Relaxed structures from a DFT study of interstitial Na at the coherent twin boundary on (111) in BAs (F-43m)

They can include metastable forms and reference structures, such as a clean host or a free molecule. Learned potentials proposed many of the starting structures, and made any amorphous part.

A guest at one site (As144B144Na, charge +1), relaxed in r2SCAN:
289
Lattice="10.1496 -5.8599 0 0 11.7198 0 0 0 33.1905" pbc="T T T"
B 5.081 -2.933 0.002
B 8.456 -2.928 -0.002
B 3.395 -0.006 0.009
B 6.772 -0.003 0.002
B 1.692 2.943 0.009
B 5.078 2.932 -0.002
B 8.453 2.927 0.002
B 0 5.867 0.002
B 3.384 5.867 0.002
B 6.761 5.857 0.002
B 10.139 5.854 0.009
B 1.692 8.788 -0.002
As 5.078 -2.931 2.072
As 8.457 -2.929 2.069
As 3.389 -0.003 2.077
As 6.769 -0.001 2.072
As 1.692 2.936 2.077
As 5.076 2.931 2.07
As 8.456 2.929 2.072
As 0 5.863 2.072
As 3.384 5.863 2.072
As 6.764 5.859 2.072
As 10.145 5.857 2.077
As 1.692 8.789 2.07
B 6.768 -3.907 2.758
B 1.692 -0.978 2.757
B 5.079 -0.979 2.761
B 8.46 -0.976 2.758
B -0.001 1.955 2.757
B 3.385 1.954 2.757
B 6.766 1.952 2.758
B 1.692 4.888 2.761
B 5.074 4.884 2.758
B 8.454 4.881 2.761
B 0 7.815 2.758
B 3.384 7.815 2.758
As 6.767 -3.907 4.828
As 1.692 -0.977 4.828
As 5.077 -0.977 4.83
As 8.459 -0.977 4.828
As 0 1.954 4.828
As 3.384 1.954 4.828
As 6.766 1.953 4.828
As 1.692 4.885 4.83
As 5.075 4.883 4.828
As 8.457 4.883 4.83
As 0 7.814 4.828
As 3.384 7.814 4.828
B 8.458 -4.883 5.515
B 3.384 -1.953 5.515
B 6.768 -1.954 5.515
B 1.692 0.977 5.513
B 5.076 0.977 5.515
B 8.459 0.977 5.514
B 0.001 3.907 5.515
B 3.384 3.907 5.515
B 6.766 3.906 5.515
B 1.692 6.838 5.515
B 5.075 6.837 5.514
B 0 9.767 5.515
As 8.458 -4.883 7.583
As 3.384 -1.953 7.583
As 6.767 -1.953 7.583
As 1.692 0.977 7.582
As 5.075 0.977 7.583
As 8.458 0.977 7.582
As 0 3.907 7.583
As 3.384 3.907 7.583
As 6.766 3.906 7.583
As 1.692 6.837 7.583
As 5.075 6.837 7.582
As 0 9.767 7.583
B 5.075 -2.93 8.271
B 8.459 -2.93 8.271
B 0.001 0 8.271
B 3.384 0 8.271
B 6.767 0 8.271
B 1.692 2.93 8.271
B 5.075 2.93 8.271
B 8.459 2.93 8.271
B 0.001 5.86 8.271
B 3.384 5.86 8.271
B 6.767 5.86 8.271
B 1.692 8.79 8.271
As 5.075 -2.93 10.362
As 8.459 -2.93 10.362
As 0.001 0 10.362
As 3.384 0 10.362
As 6.767 0 10.362
As 1.692 2.93 10.362
As 5.075 2.93 10.362
As 8.459 2.93 10.362
As 0.001 5.86 10.362
As 3.384 5.86 10.362
As 6.767 5.86 10.362
As 1.692 8.79 10.362
B 8.458 -4.883 11.054
B 3.384 -1.953 11.054
B 6.767 -1.953 11.054
B 1.692 0.977 11.054
B 5.075 0.977 11.054
B 8.458 0.977 11.054
B 0 3.907 11.054
B 3.384 3.907 11.054
B 6.767 3.907 11.054
B 1.692 6.837 11.054
B 5.075 6.837 11.054
B 0 9.767 11.054
As 8.459 -4.883 13.12
As 3.384 -1.953 13.12
As 6.767 -1.953 13.12
As 1.692 0.977 13.12
As 5.075 0.977 13.12
As 8.459 0.977 13.12
As 0.001 3.907 13.12
As 3.384 3.907 13.12
As 6.767 3.907 13.12
As 1.692 6.837 13.12
As 5.075 6.837 13.12
As 0.001 9.767 13.12
B 6.767 -3.907 13.807
B 1.692 -0.976 13.807
B 5.075 -0.977 13.808
B 8.459 -0.977 13.807
B 0.001 1.953 13.807
B 3.383 1.953 13.807
B 6.767 1.953 13.807
B 1.692 4.883 13.808
B 5.075 4.883 13.807
B 8.459 4.883 13.808
B 0 7.813 13.807
B 3.384 7.813 13.807
As 6.767 -3.907 15.876
As 1.692 -0.976 15.876
As 5.075 -0.977 15.876
As 8.459 -0.977 15.876
As 0.001 1.953 15.876
As 3.384 1.953 15.876
As 6.767 1.953 15.876
As 1.692 4.883 15.877
As 5.075 4.883 15.876
As 8.459 4.883 15.877
As 0.001 7.813 15.876
As 3.384 7.813 15.876
B 5.075 -2.93 16.564
B 8.459 -2.93 16.564
B 0.001 0 16.565
B 3.384 0 16.565
B 6.767 0 16.564
B 1.692 2.93 16.565
B 5.075 2.93 16.564
B 8.459 2.93 16.564
B 0.001 5.86 16.564
B 3.384 5.86 16.564
B 6.767 5.86 16.564
B 1.692 8.79 16.564
As 5.076 -2.93 18.633
As 8.459 -2.93 18.632
As 0.001 0 18.635
As 3.384 0 18.635
As 6.767 0 18.633
As 1.692 2.93 18.635
As 5.075 2.93 18.632
As 8.458 2.93 18.633
As 0.001 5.86 18.633
As 3.384 5.86 18.633
As 6.767 5.86 18.633
As 1.692 8.791 18.632
B 8.458 -4.883 19.322
B 3.384 -1.954 19.322
B 6.768 -1.954 19.32
B 1.692 0.977 19.325
B 5.076 0.977 19.322
B 8.459 0.977 19.321
B 0 3.907 19.322
B 3.384 3.907 19.322
B 6.766 3.906 19.32
B 1.692 6.838 19.32
B 5.075 6.836 19.321
B 0 9.766 19.322
As 8.457 -4.884 21.391
As 3.385 -1.954 21.391
As 6.77 -1.955 21.388
As 1.692 0.977 21.395
As 5.077 0.976 21.391
As 8.459 0.977 21.389
As 0 3.908 21.391
As 3.384 3.908 21.391
As 6.764 3.905 21.388
As 1.692 6.84 21.388
As 5.076 6.837 21.389
As -0.001 9.765 21.391
B 10.148 -3.905 22.081
B 5.08 -0.98 22.075
B 8.458 -0.975 22.08
B 3.386 1.955 22.081
B 6.768 1.953 22.08
B 1.692 4.889 22.075
B 5.075 4.885 22.08
B 8.454 4.88 22.075
B -0.001 7.812 22.08
B 3.385 7.812 22.08
B 6.766 7.812 22.08
B 1.692 10.74 22.081
As 10.143 -3.902 24.149
As 5.086 -0.983 24.14
As 8.458 -0.972 24.149
As 3.391 1.958 24.149
As 6.771 1.952 24.149
As 10.147 1.951 24.149
As 1.692 4.896 24.14
As 5.077 4.888 24.149
As 8.448 4.877 24.14
As 3.387 7.811 24.149
As 6.763 7.812 24.149
As 1.692 10.735 24.149
B 8.448 -2.924 24.838
B 3.395 -0.007 24.814
B 6.768 0.001 24.848
B 10.148 0 24.848
B 1.692 2.944 24.814
B 5.086 2.936 24.838
B 8.459 2.928 24.848
B 3.386 5.86 24.848
B 6.766 5.861 24.848
B 10.139 5.853 24.814
B 1.692 8.778 24.838
B 5.075 8.788 24.848
As 8.406 -2.899 26.929
As 3.458 -0.043 26.887
As 6.775 0.006 26.946
As 10.141 0.005 26.945
As 8.459 2.92 26.946
As 1.692 3.016 26.887
As 5.128 2.961 26.929
As 10.076 5.817 26.887
As 3.393 5.865 26.946
As 6.759 5.866 26.946
As 1.692 8.729 26.929
As 5.075 8.78 26.945
B 10.052 -3.849 27.614
B 3.482 2.011 27.614
B 1.692 10.63 27.614
B 5.108 -0.995 27.65
B 8.455 -0.963 27.653
B 10.141 1.944 27.653
B 6.779 1.95 27.653
B 1.692 4.922 27.651
B 5.079 4.897 27.653
B 8.426 4.865 27.651
B 3.393 7.804 27.653
B 6.755 7.81 27.653
Na 1.692 0.977 28.34
As 5.076 -0.977 29.725
As 8.447 -0.965 29.726
As 10.146 1.938 29.726
As 6.781 1.958 29.726
As 1.692 4.885 29.725
As 5.086 4.895 29.726
As 8.458 4.883 29.725
As 3.388 7.799 29.726
As 6.752 7.818 29.726
As 10.073 -3.862 29.787
As 3.46 1.998 29.787
As 1.692 10.655 29.787
B 6.764 -1.951 30.421
B 10.138 -1.919 30.438
B 5.11 0.971 30.439
B 8.458 0.977 30.423
B 3.396 3.941 30.439
B 6.769 3.908 30.421
B 10.127 3.879 30.439
B 1.692 6.834 30.421
B 5.075 6.837 30.423
B 8.423 6.831 30.438
B 3.406 9.739 30.438
B 1.692 0.977 30.535
As 6.766 -1.953 32.496
As 10.147 -1.943 32.508
As 5.085 0.975 32.508
As 8.458 0.977 32.498
As 3.386 3.917 32.508
As 6.767 3.907 32.496
As 10.143 3.9 32.508
As 1.692 6.836 32.496
As 5.075 6.837 32.498
As 8.449 6.835 32.508
As 3.39 9.76 32.508
As 1.692 0.977 32.558

A guest at one site (As144B144Na, charge +1), relaxed in r2SCAN:
289
Lattice="10.1496 -5.8599 0 0 11.7198 0 0 0 33.1905" pbc="T T T"
As 5.075 -2.931 2.058
As 8.46 -2.931 2.06
As 0.001 0 2.058
As 3.383 0 2.057
As 6.767 0 2.058
As 1.692 2.929 2.057
As 5.074 2.929 2.06
As 8.458 2.929 2.058
As 0 5.86 2.058
As 3.384 5.86 2.058
As 6.767 5.859 2.058
As 1.692 8.791 2.06
B 6.767 -3.907 2.746
B 1.692 -0.976 2.746
B 5.075 -0.977 2.745
B 8.459 -0.977 2.746
B 0.001 1.953 2.746
B 3.383 1.953 2.746
B 6.767 1.953 2.746
B 1.692 4.883 2.745
B 5.075 4.883 2.746
B 8.459 4.883 2.745
B 0.001 7.813 2.746
B 3.384 7.813 2.746
As 6.767 -3.907 4.816
As 1.692 -0.977 4.816
As 5.075 -0.977 4.815
As 8.459 -0.977 4.816
As 0.001 1.953 4.816
As 3.383 1.953 4.816
As 6.767 1.953 4.816
As 1.692 4.883 4.815
As 5.075 4.883 4.816
As 8.459 4.883 4.815
As 0 7.813 4.816
As 3.384 7.813 4.816
B 8.459 -4.884 5.503
B 3.384 -1.953 5.503
B 6.767 -1.954 5.503
B 1.692 0.976 5.504
B 5.075 0.976 5.503
B 8.459 0.976 5.503
B 0.001 3.906 5.503
B 3.384 3.906 5.503
B 6.767 3.906 5.503
B 1.692 6.836 5.503
B 5.075 6.836 5.503
B 0.001 9.766 5.503
As 8.458 -4.884 7.572
As 3.384 -1.954 7.572
As 6.767 -1.954 7.572
As 1.692 0.976 7.572
As 5.075 0.976 7.572
As 8.458 0.976 7.572
As 0 3.906 7.572
As 3.383 3.906 7.572
As 6.767 3.906 7.572
As 1.692 6.836 7.572
As 5.075 6.836 7.572
As 0 9.766 7.572
B 5.075 -2.93 8.261
B 8.459 -2.93 8.261
B 0 0 8.261
B 3.384 0 8.261
B 6.767 0 8.261
B 1.692 2.93 8.261
B 5.075 2.93 8.261
B 8.459 2.93 8.261
B 0.001 5.86 8.261
B 3.384 5.86 8.261
B 6.767 5.86 8.261
B 1.692 8.789 8.261
As 5.075 -2.93 10.352
As 8.459 -2.93 10.352
As 0 0 10.352
As 3.384 0 10.352
As 6.767 0 10.352
As 1.692 2.93 10.352
As 5.075 2.93 10.352
As 8.459 2.93 10.352
As 0.001 5.86 10.352
As 3.384 5.86 10.352
As 6.767 5.86 10.352
As 1.692 8.79 10.352
B 8.458 -4.884 11.046
B 3.384 -1.954 11.046
B 6.767 -1.954 11.046
B 1.692 0.976 11.046
B 5.075 0.976 11.046
B 8.458 0.976 11.046
B 0 3.906 11.046
B 3.384 3.906 11.046
B 6.767 3.906 11.046
B 1.692 6.836 11.046
B 5.075 6.836 11.046
B 0 9.766 11.046
As 8.459 -4.884 13.112
As 3.384 -1.953 13.112
As 6.767 -1.954 13.112
As 1.692 0.976 13.112
As 5.075 0.976 13.112
As 8.459 0.976 13.112
As 0.001 3.906 13.112
As 3.384 3.906 13.112
As 6.767 3.906 13.112
As 1.692 6.836 13.112
As 5.075 6.836 13.112
As 0.001 9.766 13.112
B 6.767 -3.907 13.801
B 1.692 -0.977 13.801
B 5.075 -0.977 13.801
B 8.459 -0.977 13.801
B 0.001 1.953 13.801
B 3.383 1.953 13.801
B 6.767 1.953 13.801
B 1.692 4.883 13.801
B 5.075 4.883 13.801
B 8.458 4.883 13.801
B 0 7.813 13.801
B 3.384 7.813 13.801
As 6.767 -3.907 15.87
As 1.692 -0.977 15.87
As 5.076 -0.977 15.871
As 8.459 -0.977 15.87
As 0.001 1.953 15.87
As 3.383 1.953 15.87
As 6.767 1.953 15.87
As 1.692 4.883 15.871
As 5.075 4.883 15.87
As 8.458 4.883 15.871
As 0 7.813 15.87
As 3.384 7.813 15.87
B 5.076 -2.931 16.559
B 8.459 -2.931 16.558
B 0.001 0 16.56
B 3.383 0 16.56
B 6.767 -0.001 16.559
B 1.692 2.929 16.56
B 5.075 2.929 16.558
B 8.458 2.929 16.559
B 0 5.86 16.559
B 3.384 5.86 16.559
B 6.766 5.859 16.559
B 1.692 8.79 16.558
As 5.077 -2.931 18.629
As 8.46 -2.931 18.627
As 0 -0.001 18.63
As 3.384 -0.001 18.63
As 6.769 -0.001 18.629
As 1.692 2.93 18.63
As 5.074 2.929 18.627
As 8.457 2.929 18.629
As 0.001 5.862 18.629
As 3.384 5.862 18.629
As 6.765 5.859 18.629
As 1.692 8.791 18.627
B 3.385 -1.955 19.317
B 6.77 -1.955 19.317
B 1.692 0.976 19.321
B 5.077 0.975 19.317
B 8.458 0.976 19.321
B 0 3.908 19.317
B 3.384 3.908 19.317
B 6.764 3.905 19.317
B 10.148 3.905 19.317
B 1.692 6.839 19.317
B 5.075 6.836 19.321
B 8.456 6.835 19.317
As 3.39 -1.958 21.386
As 6.773 -1.957 21.386
As 1.692 0.976 21.393
As 5.082 0.973 21.386
As 8.459 0.976 21.392
As 0 3.913 21.386
As 3.384 3.913 21.386
As 6.761 3.903 21.386
As 10.144 3.902 21.386
As 1.692 6.843 21.386
As 5.075 6.836 21.392
As 8.452 6.833 21.386
B 10.144 -3.904 22.065
B 5.084 -0.982 22.073
B 8.459 -0.975 22.086
B 3.389 1.956 22.065
B 6.768 1.952 22.086
B 10.148 1.952 22.086
B 1.692 4.893 22.073
B 5.075 4.884 22.086
B 8.449 4.878 22.073
B 3.385 7.812 22.086
B 6.765 7.812 22.086
B 1.692 10.736 22.065
As 10.103 -3.879 24.125
As 5.116 -1.001 24.139
As 3.431 1.98 24.125
As 1.692 4.93 24.139
As 8.418 4.859 24.139
As 1.692 10.688 24.125
As 8.461 -0.971 24.158
As 6.771 1.948 24.158
As 10.144 1.952 24.158
As 5.073 4.889 24.158
As 3.39 7.812 24.158
As 6.763 7.808 24.158
B 3.463 -0.046 24.826
B 1.692 3.021 24.826
B 10.071 5.814 24.826
B 8.437 -2.918 24.859
B 6.777 -0.001 24.859
B 10.145 0.008 24.859
B 5.097 2.942 24.859
B 8.453 2.921 24.859
B 3.388 5.868 24.859
B 6.757 5.859 24.859
B 1.692 8.764 24.859
B 5.08 8.781 24.859
Na 1.692 0.976 25.819
As 8.451 -2.926 26.954
As 3.494 -0.064 27.015
As 6.787 -0.004 26.956
As 10.143 0.018 26.956
As 5.083 2.934 26.954
As 8.445 2.914 26.956
As 1.692 3.057 27.015
As 10.04 5.796 27.015
As 3.39 5.878 26.956
As 6.747 5.856 26.956
As 1.692 8.781 26.954
As 5.088 8.774 26.956
B 10.133 -3.897 27.663
B 5.146 -1.018 27.691
B 8.469 -0.976 27.659
B 6.763 1.944 27.658
B 3.401 1.963 27.663
B 10.144 1.961 27.658
B 8.388 4.842 27.691
B 5.065 4.884 27.658
B 1.692 4.964 27.691
B 3.39 7.821 27.659
B 6.771 7.804 27.658
B 1.692 10.723 27.663
As 10.147 -3.905 29.732
As 8.461 -0.976 29.729
As 3.387 1.955 29.732
As 6.766 1.95 29.729
As 10.148 1.955 29.729
As 5.073 4.884 29.729
As 3.386 7.815 29.729
As 6.768 7.81 29.729
As 1.692 10.739 29.732
As 5.092 -0.987 29.751
As 1.692 4.902 29.751
As 8.442 4.873 29.751
B 3.388 -1.956 30.42
B 6.779 -1.96 30.428
B 1.692 0.976 30.412
B 5.079 0.974 30.42
B 8.459 0.976 30.418
B 0.001 3.911 30.42
B 3.384 3.911 30.42
B 6.755 3.9 30.428
B 10.146 3.904 30.42
B 1.692 6.85 30.428
B 5.075 6.836 30.418
B 8.455 6.834 30.42
As 8.458 -4.884 32.491
As 3.384 -1.954 32.491
As 6.772 -1.957 32.496
As 1.692 0.976 32.487
As 5.076 0.976 32.491
As 8.458 0.976 32.489
As 0.001 3.907 32.491
As 3.383 3.907 32.491
As 6.762 3.903 32.496
As 1.692 6.842 32.496
As 5.075 6.836 32.489
As 0 9.766 32.491
B 5.077 -2.931 33.178
B 8.461 -2.932 33.181
B 0.001 0 33.176
B 3.384 0 33.176
B 6.768 -0.001 33.178
B 1.692 2.93 33.176
B 5.073 2.928 33.181
B 8.457 2.929 33.178
B 0.001 5.861 33.178
B 3.384 5.861 33.178
B 6.766 5.859 33.178
B 1.692 8.792 33.181

A guest at one site (As144B144Na, charge +1), relaxed in r2SCAN:
289
Lattice="10.1496 -5.8599 0 0 11.7198 0 0 0 33.1905" pbc="T T T"
As 5.075 -2.93 2.057
As 8.458 -2.93 2.057
As 0 0 2.057
As 3.383 0 2.057
As 6.767 -0.001 2.057
As 1.692 2.93 2.056
As 5.075 2.93 2.057
As 8.458 2.93 2.057
As 0 5.86 2.057
As 3.383 5.86 2.057
As 6.766 5.859 2.057
As 1.692 8.79 2.057
B 6.767 -3.907 2.744
B 1.692 -0.977 2.744
B 5.075 -0.977 2.744
B 8.459 -0.977 2.744
B 0 1.953 2.744
B 3.383 1.953 2.744
B 6.767 1.953 2.744
B 1.692 4.883 2.744
B 5.075 4.883 2.744
B 8.458 4.883 2.744
B 0 7.813 2.744
B 3.383 7.813 2.744
As 6.766 -3.907 4.813
As 1.692 -0.977 4.813
As 5.075 -0.977 4.813
As 8.458 -0.977 4.813
As 0 1.953 4.813
As 3.383 1.953 4.813
As 6.766 1.953 4.813
As 1.692 4.883 4.813
As 5.075 4.883 4.813
As 8.458 4.883 4.813
As 0 7.813 4.813
As 3.383 7.813 4.813
B 8.458 -4.883 5.5
B 3.383 -1.953 5.5
B 6.767 -1.954 5.5
B 1.692 0.977 5.5
B 5.075 0.976 5.5
B 8.458 0.976 5.5
B 0 3.906 5.5
B 3.383 3.906 5.5
B 6.767 3.906 5.5
B 1.692 6.836 5.5
B 5.075 6.836 5.5
B 0 9.766 5.5
As 8.458 -4.884 7.568
As 3.383 -1.954 7.568
As 6.766 -1.954 7.568
As 1.692 0.976 7.568
As 5.075 0.976 7.568
As 8.458 0.976 7.568
As 0 3.906 7.568
As 3.383 3.906 7.568
As 6.766 3.906 7.568
As 1.692 6.836 7.568
As 5.075 6.836 7.568
As 0 9.766 7.568
B 5.075 -2.93 8.257
B 8.458 -2.93 8.257
B 0 0 8.257
B 3.383 0 8.257
B 6.767 0 8.257
B 1.692 2.93 8.257
B 5.075 2.93 8.257
B 8.458 2.93 8.257
B 0 5.86 8.257
B 3.383 5.86 8.257
B 6.767 5.86 8.257
B 1.692 8.79 8.257
As 5.075 -2.93 10.347
As 8.458 -2.93 10.348
As 0 0 10.348
As 3.383 0 10.348
As 6.767 0 10.348
As 1.692 2.93 10.347
As 5.075 2.93 10.348
As 8.458 2.93 10.347
As 0 5.86 10.348
As 3.383 5.86 10.348
As 6.767 5.86 10.348
As 1.692 8.79 10.348
B 8.458 -4.884 11.042
B 3.383 -1.953 11.041
B 6.767 -1.954 11.041
B 1.692 0.977 11.041
B 5.075 0.976 11.041
B 8.458 0.976 11.041
B 0 3.906 11.041
B 3.383 3.906 11.041
B 6.766 3.906 11.041
B 1.692 6.836 11.042
B 5.075 6.836 11.041
B 0 9.767 11.041
As 8.458 -4.884 13.107
As 3.384 -1.953 13.106
As 6.767 -1.954 13.106
As 1.692 0.977 13.107
As 5.075 0.976 13.107
As 8.459 0.976 13.106
As 0.001 3.906 13.107
As 3.383 3.906 13.107
As 6.766 3.906 13.106
As 1.692 6.837 13.107
As 5.074 6.836 13.106
As 0 9.767 13.106
B 1.692 -0.976 13.794
B 5.076 -0.978 13.794
B 8.459 -0.977 13.794
B 0 1.953 13.796
B 3.383 1.953 13.796
B 6.768 1.952 13.794
B 1.692 4.883 13.796
B 5.074 4.883 13.794
B 8.457 4.882 13.794
B 0 7.814 13.794
B 3.383 7.814 13.794
B 6.765 7.812 13.794
As 1.692 -0.976 15.862
As 5.078 -0.978 15.862
As 8.459 -0.977 15.862
As -0.001 1.952 15.865
As 3.385 1.952 15.865
As 6.77 1.951 15.862
As 1.692 4.884 15.865
As 5.074 4.883 15.862
As 8.455 4.881 15.862
As 0 7.816 15.862
As 3.383 7.816 15.862
As 6.764 7.811 15.862
B 8.454 -2.932 16.55
B 3.387 -0.003 16.55
B 5.079 2.928 16.55
B 0 5.864 16.55
B 3.384 5.864 16.55
B 10.146 5.857 16.55
B 5.075 -2.93 16.556
B 6.77 -0.002 16.552
B 1.692 2.93 16.556
B 8.458 2.93 16.556
B 6.763 5.858 16.552
B 1.692 8.793 16.552
As 5.075 -2.93 18.627
As 8.448 -2.934 18.617
As 3.392 -0.007 18.617
As 6.773 -0.004 18.621
As 10.148 0.011 18.617
As 1.692 2.93 18.628
As 5.085 2.926 18.617
As 8.458 2.93 18.627
As 3.385 5.871 18.617
As 6.761 5.856 18.621
As 10.141 5.853 18.617
As 1.692 8.797 18.621
B 6.764 -1.954 19.322
B 10.137 -1.946 19.287
B 1.692 0.962 19.287
B 5.084 0.971 19.308
B 8.457 0.979 19.322
B 3.396 3.914 19.287
B 6.769 3.906 19.322
B 10.148 3.905 19.322
B 1.692 6.847 19.308
B 5.076 6.838 19.322
B 8.449 6.831 19.308
B 3.385 9.764 19.322
As 10.076 -1.911 21.339
As 1.692 0.891 21.339
As 3.458 3.949 21.339
As 3.392 -1.958 21.398
As 6.758 -1.959 21.398
As 5.126 0.947 21.378
As 8.459 0.986 21.398
As 6.775 3.901 21.398
As 10.141 3.902 21.398
As 5.075 6.846 21.398
As 8.407 6.807 21.378
As 1.692 6.896 21.378
B 10.054 -3.962 22.057
B 5.078 -0.989 22.099
B 8.426 -0.958 22.098
B 3.479 1.898 22.057
B 6.779 1.956 22.099
B 10.141 1.962 22.099
B 5.107 4.902 22.098
B 8.455 4.871 22.099
B 1.692 4.993 22.057
B 3.392 7.822 22.099
B 6.754 7.816 22.099
B 1.692 10.705 22.098
Na 1.692 2.93 22.794
As 10.072 -3.952 24.234
As 1.692 -0.977 24.174
As 5.086 -0.988 24.174
As 8.458 -0.977 24.174
As 3.461 1.908 24.234
As 6.782 1.949 24.174
As 10.146 1.968 24.174
As 5.075 4.883 24.174
As 8.447 4.872 24.174
As 1.692 4.973 24.234
As 3.387 7.828 24.174
As 6.752 7.809 24.174
B 5.075 -2.93 24.871
B 8.423 -2.926 24.888
B 3.397 -0.033 24.888
B 6.769 -0.002 24.871
B 10.128 0.028 24.888
B 5.11 2.934 24.888
B 8.458 2.93 24.871
B 10.136 5.827 24.888
B 3.405 5.888 24.888
B 6.764 5.858 24.871
B 1.692 8.793 24.871
B 1.692 2.93 24.989
As 5.075 -2.93 26.967
As 8.449 -2.927 26.98
As 3.385 -0.01 26.98
As 6.765 0 26.967
As 10.142 0.006 26.98
As 1.692 2.93 27.028
As 5.084 2.933 26.98
As 8.458 2.93 26.967
As 3.391 5.866 26.98
As 6.768 5.86 26.967
As 10.148 5.85 26.98
As 1.692 8.788 26.967
B 10.139 -3.913 27.675
B 5.078 -0.98 27.666
B 8.453 -0.974 27.669
B 3.394 1.947 27.675
B 6.771 1.952 27.667
B 1.692 4.895 27.675
B 5.08 4.886 27.669
B 8.455 4.88 27.667
B -0.001 7.817 27.666
B 3.384 7.817 27.667
B 6.762 7.812 27.667
B 1.692 10.737 27.669
As 10.145 -3.91 29.74
As 5.077 -0.978 29.734
As 8.456 -0.976 29.735
As 3.388 1.95 29.74
As 6.769 1.952 29.734
As 1.692 4.889 29.74
As 5.076 4.884 29.735
As 8.456 4.881 29.734
As 0 7.815 29.734
As 3.383 7.815 29.734
As 6.764 7.812 29.734
As 1.692 10.741 29.735
B 3.384 -1.953 30.422
B 6.767 -1.955 30.422
B 10.149 -1.953 30.421
B 1.692 0.975 30.421
B 5.079 0.974 30.423
B 8.459 0.977 30.422
B 3.385 3.907 30.421
B 6.767 3.905 30.422
B 1.692 6.841 30.423
B 5.074 6.837 30.422
B 8.454 6.834 30.423
B -0.001 9.767 30.422
As 3.384 -1.953 32.491
As 6.767 -1.954 32.491
As 1.692 0.976 32.491
As 5.076 0.975 32.492
As 8.459 0.977 32.491
As 0 3.906 32.491
As 3.384 3.906 32.491
As 6.766 3.906 32.491
As 1.692 6.838 32.492
As 5.074 6.836 32.491
As 8.456 6.835 32.492
As 0 9.767 32.491
B 5.075 -2.93 33.178
B 8.458 -2.931 33.178
B 0 0 33.178
B 3.384 0 33.178
B 6.768 -0.001 33.178
B 1.692 2.93 33.177
B 5.075 2.929 33.178
B 8.458 2.93 33.178
B 0 5.86 33.178
B 3.383 5.86 33.178
B 6.766 5.859 33.178
B 1.692 8.791 33.178
